Relaxed surfaces of FeAl3N4 (P-43m)

Miller indices refer to the conventional cell with roughly a = 4.4 Å. A slab's termination, or an adsorbate's site, needn't be the most stable one. Unless it was free, the lattice is the bulk crystal's, which may come from another functional.

A (111) slab (30 Al, 10 Fe and 40 N atoms), relaxed in r2SCAN with the first 16 atoms held:
80
Lattice="6.2407 0 0 0 10.8092 0 0 0 24.9847" pbc="T T F"
Al 0 1.802 12.165
Fe 3.12 1.802 12.165
Al 1.56 4.504 12.165
Al 4.681 4.504 12.165
Fe 0 7.206 12.165
Al 3.12 7.206 12.165
Al 1.56 9.908 12.165
Al 4.681 9.908 12.165
N 0 0 12.752
N 1.519 2.726 12.819
N 4.722 2.726 12.819
N 0 5.357 12.819
N 3.12 5.405 12.752
N 1.601 8.131 12.819
N 4.639 8.131 12.819
N 3.12 10.762 12.819
N 0 3.755 6.807
N 3.12 9.16 6.807
Al 3.12 0.113 7.168
Al 0 5.518 7.168
Fe 0 0.045 7.273
Fe 3.12 5.45 7.273
Al 1.44 2.857 7.516
Al 4.8 2.857 7.516
Al 1.68 8.262 7.516
Al 4.561 8.262 7.516
N 1.613 1.012 7.653
N 4.628 1.012 7.653
N 3.12 3.593 7.709
N 1.507 6.416 7.653
N 4.733 6.416 7.653
N 0 8.997 7.709
Al 1.564 0.892 9.638
Al 4.676 0.892 9.638
Al 1.556 6.296 9.638
Al 4.685 6.296 9.638
Fe 0 3.453 9.73
Al 3.12 3.646 9.672
Fe 3.12 8.858 9.73
Al 0 9.05 9.672
N 3.12 1.812 10.185
N 1.589 4.541 10.25
N 4.651 4.541 10.25
N 0 7.217 10.185
N 1.531 9.946 10.25
N 4.71 9.946 10.25
N 0 1.675 10.286
N 3.12 7.08 10.286
Fe 0 0.007 14.721
Al 3.12 0.023 14.721
Al 1.574 2.7 14.723
Al 4.667 2.7 14.723
Al 0 5.427 14.721
Fe 3.12 5.412 14.721
Al 1.547 8.104 14.723
Al 4.694 8.104 14.723
N 1.599 0.929 15.332
N 4.641 0.929 15.332
N 0 3.61 15.346
N 3.12 3.565 15.33
N 1.521 6.333 15.332
N 4.72 6.333 15.332
N 0 8.97 15.33
N 3.12 9.014 15.346
Fe 0 3.612 17.248
Fe 3.12 9.016 17.248
Al 1.64 0.952 17.256
Al 4.601 0.952 17.256
Al 3.12 3.512 17.256
Al 1.48 6.357 17.256
Al 4.76 6.357 17.256
Al 0 8.917 17.256
N 0 1.927 17.63
N 1.463 4.448 17.631
N 4.778 4.448 17.631
N 3.12 7.331 17.63
N 1.658 9.852 17.631
N 4.583 9.852 17.631
N 3.12 1.804 17.788
N 0 7.208 17.788

A (210) slab (36 Al, 12 Fe and 48 N atoms, net moment 4 μB), relaxed in r2SCAN:
96
Lattice="8.8256 0 0 0 9.8674 0 0 0 25.9808" pbc="T T F"
N 3.723 6.885 7.527
Al 6.287 9.711 7.454
N 5.495 1.412 7.586
Al 0.277 4.415 7.605
N 8.013 5.924 7.715
N 0.513 2.485 7.757
N 2.017 4.732 7.786
Al 2.23 3.003 8.138
Fe 8.616 7.567 8.201
Al 6.366 2.808 8.304
Fe 4.47 8.044 8.28
N 7.78 9.351 8.455
N 5.583 4.383 8.613
N 3.389 9.329 8.693
Al 2.49 6.081 8.839
Al 8.743 1.138 8.937
Al 4.393 0.962 9.045
Al 6.639 5.808 9.025
N 3.278 2.383 9.498
N 1.149 7.341 9.486
N 5.612 7.393 9.556
N 7.49 2.317 9.67
Fe 4.405 3.969 10.004
Al 2.147 8.885 9.997
Al 6.687 8.887 10.06
Fe 8.553 3.833 10.192
N 1.079 0.535 10.369
N 5.524 0.446 10.525
N 3.31 5.525 10.469
N 7.646 5.471 10.608
Al 2.168 1.97 10.983
Al 0.005 6.871 10.985
Al 4.409 6.931 11.03
Al 6.509 1.924 11.161
N 1.119 3.448 11.504
N 3.236 8.348 11.49
N 7.726 8.342 11.501
N 5.481 3.436 11.603
Al 2.199 4.954 11.907
Fe 8.822 0.023 11.971
Al 6.563 4.923 12.043
Fe 4.377 9.846 12.03
N 1.127 6.425 12.432
N 3.241 1.512 12.478
N 5.52 6.447 12.479
N 7.666 1.483 12.577
Al 4.365 2.953 13.016
Al 8.778 2.968 12.965
Al 2.198 7.881 12.987
Al 6.611 7.906 12.994
N 3.253 4.438 13.403
N 7.653 4.408 13.503
N 1.107 9.341 13.502
N 5.54 9.363 13.548
Al 2.15 0.997 13.938
Fe 4.409 5.897 14.01
Fe 8.789 5.942 13.951
Al 6.612 0.966 14.074
N 1.069 2.484 14.378
N 5.532 2.473 14.477
N 3.313 7.446 14.48
N 7.649 7.44 14.491
Al 2.096 3.997 14.819
Al 6.581 3.95 14.998
Al 4.418 8.917 14.995
Al 8.821 8.857 14.951
N 3.233 0.45 15.373
N 7.723 0.395 15.512
N 1.111 5.474 15.456
N 5.492 5.386 15.612
Fe 4.14 2.087 15.789
Al 2.275 6.9 15.921
Fe 8.818 1.951 15.976
Al 6.56 6.902 15.984
N 3.078 3.604 16.311
N 1.199 8.395 16.425
N 7.691 3.537 16.483
N 5.562 8.447 16.495
Al 8.806 4.958 16.936
Al 2.226 0.112 16.956
Al 4.33 4.782 17.044
Al 6.903 9.707 17.142
N 7.802 6.459 17.288
N 1.17 1.537 17.368
N 3.367 6.437 17.526
Al 1.953 3.112 17.676
Fe 0.058 7.744 17.701
Al 6.643 2.917 17.843
Fe 4.203 8.221 17.78
N 6.43 1.188 18.195
N 4.926 3.436 18.224
N 3.6 9.864 18.266
Al 4.69 1.505 18.376
N 1.082 4.508 18.394
Al 1.874 6.077 18.527
N 8.136 8.903 18.454

A (110) slab (12 Al, 4 Fe and 16 N atoms, net moment 2 μB), relaxed in r2SCAN with the first 16 atoms held:
32
Lattice="4.4128 0 0 0 6.2407 0 0 0 25.1022" pbc="T T F"
N 3.281 0 10.19
Al 2.206 1.56 10.231
Al 2.206 4.681 10.231
N 3.281 3.12 10.272
Fe 0 0 11.792
N 1.132 1.601 11.792
Al 0 3.12 11.792
N 1.132 4.639 11.792
N 3.281 3.12 13.311
N 3.281 0 13.393
Al 2.206 1.56 13.352
Al 2.206 4.681 13.352
Al 0 0 14.912
N 1.132 1.519 14.912
Fe 0 3.12 14.912
N 1.132 4.722 14.912
N 3.29 0 7.142
N 3.204 3.12 7.095
Al 2.404 1.539 7.323
Al 2.404 4.702 7.323
Al 0.006 0 8.631
Fe 4.408 3.12 8.607
N 1.118 1.518 8.661
N 1.118 4.723 8.661
N 3.295 0 16.458
Al 2.168 1.54 16.518
N 3.199 3.12 16.525
Al 2.168 4.7 16.518
Fe 0.197 0 17.788
Al 0.085 3.12 17.824
N 0.975 1.593 17.962
N 0.975 4.648 17.962

A (221) slab (42 Al, 14 Fe and 56 N atoms, net moment 1.8 μB), relaxed in r2SCAN with the first 40 atoms held:
112
Lattice="9.8674 0 0 3.9469 11.8408 0 0 0 24.0785" pbc="T T F"
N 7.388 0.827 10.331
N 9.361 6.747 10.331
N 8.348 3.795 10.409
N 10.322 9.716 10.409
Fe 3.947 1.973 10.747
Al 4.934 4.934 10.747
Fe 5.92 7.894 10.747
Al 6.907 10.854 10.747
N 4.453 0.117 11.125
N 5.466 3.155 11.125
N 6.427 6.037 11.125
N 7.439 9.075 11.125
Al 0.987 1.316 11.483
Al 1.973 4.276 11.483
Al 2.96 7.236 11.483
Al 3.947 10.196 11.483
N 3.441 5.431 11.802
N 5.414 11.352 11.802
N 2.428 2.48 11.88
N 4.401 8.4 11.88
Fe 7.894 0.658 12.218
Al 8.881 3.618 12.218
Fe 9.867 6.578 12.218
Al 10.854 9.538 12.218
N 9.413 1.839 12.596
N 10.374 4.722 12.596
N 11.386 7.76 12.596
N 12.347 10.642 12.596
Al 4.934 0 12.954
Al 5.92 2.96 12.954
Al 6.907 5.92 12.954
Al 7.894 8.881 12.954
N 7.388 4.116 13.273
N 9.361 10.036 13.273
N 6.375 1.164 13.35
N 8.348 7.085 13.35
Al 2.96 2.302 13.689
Fe 3.947 5.263 13.689
Al 4.934 8.223 13.689
Fe 5.92 11.183 13.689
Al 8.019 2.232 7.353
N 9.281 3.484 7.351
Al 9.027 5.247 7.352
Al 9.988 8.148 7.356
N 11.241 9.41 7.375
Al 10.999 11.17 7.355
N 8.393 0.495 7.454
N 10.371 6.41 7.455
Fe 6.006 4.581 8.003
Fe 7.983 10.497 8
N 6.417 2.724 8.142
N 7.454 5.809 8.134
N 8.391 8.643 8.137
N 9.424 11.741 8.141
Al 4.965 1.639 8.237
N 5.216 8.125 8.204
N 3.243 2.208 8.343
Al 6.933 7.553 8.273
Al 1.964 0.985 8.737
Al 2.947 3.953 8.732
N 4.347 5.109 8.854
Al 4.046 6.927 8.882
Al 5.008 9.783 8.892
N 6.338 11.061 8.858
Fe 9.833 3.305 9.215
Fe 11.83 9.216 9.218
Al 8.885 0.322 9.26
Al 10.858 6.256 9.262
N 10.344 1.444 9.638
N 11.356 4.481 9.64
N 12.32 7.373 9.642
N 13.33 10.393 9.64
Al 6.912 2.637 10.073
Al 7.881 5.596 10.074
Al 8.866 8.555 10.072
Al 9.869 11.505 10.07
N 3.47 0.51 14.003
N 4.44 3.426 14.006
N 5.444 6.434 14.011
N 6.415 9.352 14.014
Al 11.821 7.606 14.438
Al 12.784 10.502 14.439
Al 9.82 1.685 14.455
Al 10.791 4.601 14.455
N 1.458 2.802 14.762
N 2.299 5.817 14.84
N 3.44 8.72 14.768
N 4.266 11.727 14.838
Fe 7.893 3.943 15.14
Fe 9.838 9.876 15.126
Al 6.816 1.016 15.219
Al 8.792 6.936 15.217
N 8.254 2.225 15.327
N 9.215 5.105 15.325
N 10.25 8.227 15.311
N 11.156 10.952 15.309
Al 3.994 0.388 15.902
Al 4.962 3.213 15.913
Al 5.996 6.283 15.912
Al 6.905 9.129 15.909
N 8.439 10.342 15.945
N 6.459 4.418 15.967
N 5.384 1.482 16.162
N 7.367 7.42 16.165
Fe 2.273 2.524 16.436
Al 3.153 5.523 16.45
Fe 4.252 8.437 16.446
Al 5.114 11.444 16.453
N 2.419 0.791 16.828
N 3.426 3.818 16.826
N 4.407 6.71 16.831
N 5.396 9.743 16.841

A (331) slab (66 Al, 22 Fe and 88 N atoms, net moment 2 μB), relaxed in r2SCAN with the first 64 atoms held:
176
Lattice="12.4813 0 0 3.1203 13.6012 0 0 0 25.5358" pbc="T T F"
Al 3.12 5.727 11.119
Fe 6.241 5.727 11.119
Al 9.361 5.727 11.119
Fe 12.481 5.727 11.119
Al 4.681 12.527 11.119
Al 7.801 12.527 11.119
Al 10.921 12.527 11.119
Al 14.042 12.527 11.119
N 3.12 11.472 11.326
N 9.361 11.472 11.326
N 1.601 4.625 11.379
N 4.639 4.625 11.379
N 7.842 4.625 11.379
N 10.88 4.625 11.379
N 6.241 11.491 11.406
N 12.481 11.491 11.406
Al 3.12 1.432 12.132
Fe 6.241 1.432 12.132
Al 9.361 1.432 12.132
Fe 12.481 1.432 12.132
Al 4.681 8.232 12.132
Al 7.801 8.232 12.132
Al 10.921 8.232 12.132
Al 14.042 8.232 12.132
N 3.12 7.177 12.338
N 9.361 7.177 12.338
N 1.601 0.33 12.392
N 4.639 0.33 12.392
N 7.842 0.33 12.392
N 10.88 0.33 12.392
N 6.241 7.196 12.418
N 12.481 7.196 12.418
Al 1.56 3.937 13.144
Al 4.681 3.937 13.144
Al 7.801 3.937 13.144
Al 10.921 3.937 13.144
Fe 3.12 10.738 13.144
Al 6.241 10.738 13.144
Fe 9.361 10.738 13.144
Al 12.481 10.738 13.144
N 3.12 2.882 13.351
N 6.241 2.901 13.431
N 9.361 2.882 13.351
N 12.481 2.901 13.431
N 4.722 9.636 13.404
N 7.76 9.636 13.404
N 10.962 9.636 13.404
N 14.001 9.636 13.404
Fe 3.12 6.443 14.157
Al 6.241 6.443 14.157
Fe 9.361 6.443 14.157
Al 12.481 6.443 14.157
Al 4.681 13.243 14.157
Al 7.801 13.243 14.157
Al 10.921 13.243 14.157
Al 14.042 13.243 14.157
N 1.519 5.341 14.416
N 4.722 5.341 14.416
N 7.76 5.341 14.416
N 10.962 5.341 14.416
N 3.12 12.207 14.443
N 6.241 12.188 14.363
N 9.361 12.207 14.443
N 12.481 12.188 14.363
N 6.247 1.413 7.33
N 12.486 1.419 7.331
N 3.124 1.523 7.265
N 9.365 1.526 7.263
Al 1.537 2.32 7.341
Al 4.716 2.32 7.338
Al 7.775 2.325 7.341
Al 10.954 2.322 7.338
N 1.496 3.909 8.298
N 4.75 3.902 8.291
N 7.74 3.906 8.295
N 10.996 3.907 8.298
Fe 3.128 4.896 8.274
Fe 9.364 4.897 8.27
N 3.121 10.743 8.349
N 9.368 10.741 8.349
N 6.244 10.832 8.28
N 12.485 10.816 8.281
Al 4.66 11.652 8.324
Al 7.829 11.652 8.322
Al 10.902 11.652 8.326
Al 14.067 11.652 8.326
Al 6.243 4.923 8.543
Al 12.486 4.925 8.5
N 6.249 6.73 8.677
N 12.483 6.716 8.82
Fe 3.127 0.675 9.02
Fe 9.364 0.681 9.019
Al 6.245 0.68 9.059
Al 12.484 0.678 9.057
N 3.104 6.539 9.305
N 9.383 6.536 9.309
Al 10.919 7.511 9.28
Al 14.05 7.514 9.27
N 4.64 13.211 9.326
N 7.85 13.208 9.326
N 10.885 13.21 9.326
N 14.086 13.21 9.325
Al 4.742 7.384 9.433
Al 7.755 7.398 9.412
Fe 6.245 10.044 10.047
Al 3.134 10.033 10.084
Al 9.353 10.035 10.085
Fe 12.486 10.057 10.061
Al 1.576 3.199 10.161
Al 4.679 3.214 10.165
Al 7.806 3.216 10.165
Al 10.909 3.197 10.16
N 6.243 2.147 10.284
N 12.484 2.153 10.283
N 3.123 2.152 10.363
N 9.361 2.153 10.363
N 4.649 8.95 10.358
N 7.84 8.949 10.358
N 10.886 8.956 10.354
N 14.082 8.954 10.352
Al 6.241 2.123 15.186
Fe 9.358 2.148 15.184
Al 12.476 2.121 15.189
Fe 3.118 2.165 15.183
Al 4.712 8.989 15.179
Al 7.767 8.993 15.18
Al 10.941 9.021 15.204
Al 14.025 9.017 15.202
N 1.539 1.064 15.377
N 4.695 1.064 15.373
N 7.773 1.06 15.378
N 10.942 1.058 15.375
N 6.241 7.896 15.39
N 12.48 7.907 15.383
N 3.129 8.028 15.463
N 9.353 8.034 15.466
Fe 6.238 11.485 16.148
Al 1.531 4.69 16.236
Al 4.698 4.685 16.233
Al 7.777 4.684 16.235
Al 10.937 4.682 16.234
N 4.806 10.552 16.239
N 7.675 10.558 16.237
Fe 12.48 11.44 16.164
N 10.935 10.546 16.263
N 14.027 10.535 16.257
Al 3.121 11.532 16.251
Al 9.357 11.543 16.254
N 6.237 3.587 16.418
N 12.477 3.586 16.418
N 3.113 3.711 16.483
N 9.356 3.702 16.482
Fe 6.235 6.925 16.995
Fe 12.474 6.935 16.985
Al 3.117 7.037 17.018
Al 9.358 7.037 17.017
N 6.234 12.856 17.124
Al 1.475 0.329 17.204
Al 4.748 0.328 17.201
Al 7.733 0.289 17.218
Al 10.967 0.275 17.209
N 12.463 12.861 17.16
N 1.58 6.214 17.33
N 4.649 6.203 17.333
N 7.823 6.208 17.334
N 10.89 6.205 17.324
N 3.127 12.925 17.355
N 9.338 12.93 17.362
Fe 12.461 2.546 17.988
Fe 6.226 2.552 17.991
Al 3.107 2.677 18.01
Al 9.35 2.659 18.003
N 1.581 1.838 18.314
N 4.628 1.83 18.311
N 7.817 1.832 18.308
N 10.874 1.811 18.3

A (110) slab (24 Al, 8 Fe and 32 N atoms), relaxed in r2SCAN:
64
Lattice="6.2407 0 0 0 8.8256 0 0 0 26.7034" pbc="T T F"
N 0 5.552 7.106
N 3.12 5.618 7.141
Al 1.538 6.388 7.316
Al 4.703 6.388 7.316
Fe 3.12 4.341 8.597
Al 0 4.39 8.569
N 1.499 7.729 8.615
N 4.742 7.729 8.615
N 1.566 3.413 8.781
N 4.674 3.413 8.781
Al 0 8.693 8.925
Fe 3.12 8.728 8.891
N 0 1.179 10.179
Al 1.58 2.264 10.224
Al 4.661 2.264 10.224
N 3.12 5.514 10.236
N 0 5.586 10.172
Al 1.574 6.602 10.239
Al 4.666 6.602 10.239
N 3.12 1.187 10.308
Fe 0 0.024 11.824
Al 3.12 0.03 11.799
N 1.594 3.293 11.822
N 4.647 3.293 11.822
Fe 0 4.431 11.758
Al 3.12 4.4 11.779
N 1.599 7.714 11.775
N 4.642 7.714 11.775
N 3.12 1.143 13.33
N 3.12 5.56 13.29
Al 1.555 6.632 13.34
Al 4.686 6.632 13.34
N 0 1.147 13.414
Al 1.565 2.22 13.364
Al 4.675 2.22 13.364
N 0 5.556 13.373
Fe 3.12 0.018 14.946
N 1.522 3.302 14.928
N 4.719 3.302 14.928
Al 0 4.443 14.904
Fe 3.12 4.437 14.88
N 1.527 7.705 14.881
N 4.714 7.705 14.881
Al 0 8.813 14.925
N 0 5.6 16.396
N 0 1.102 16.468
N 3.12 1.173 16.531
Al 1.546 2.189 16.464
Al 4.695 2.189 16.464
N 3.12 5.592 16.525
Al 1.541 6.677 16.48
Al 4.7 6.677 16.48
Fe 0 4.316 17.813
Al 3.12 4.281 17.778
N 1.554 7.826 17.922
N 4.687 7.826 17.922
N 1.622 3.316 18.089
N 4.619 3.316 18.089
Fe 0 8.754 18.107
Al 3.12 8.803 18.134
Al 1.582 1.976 19.387
Al 4.658 1.976 19.387
N 3.12 1.14 19.597
N 0 1.205 19.562
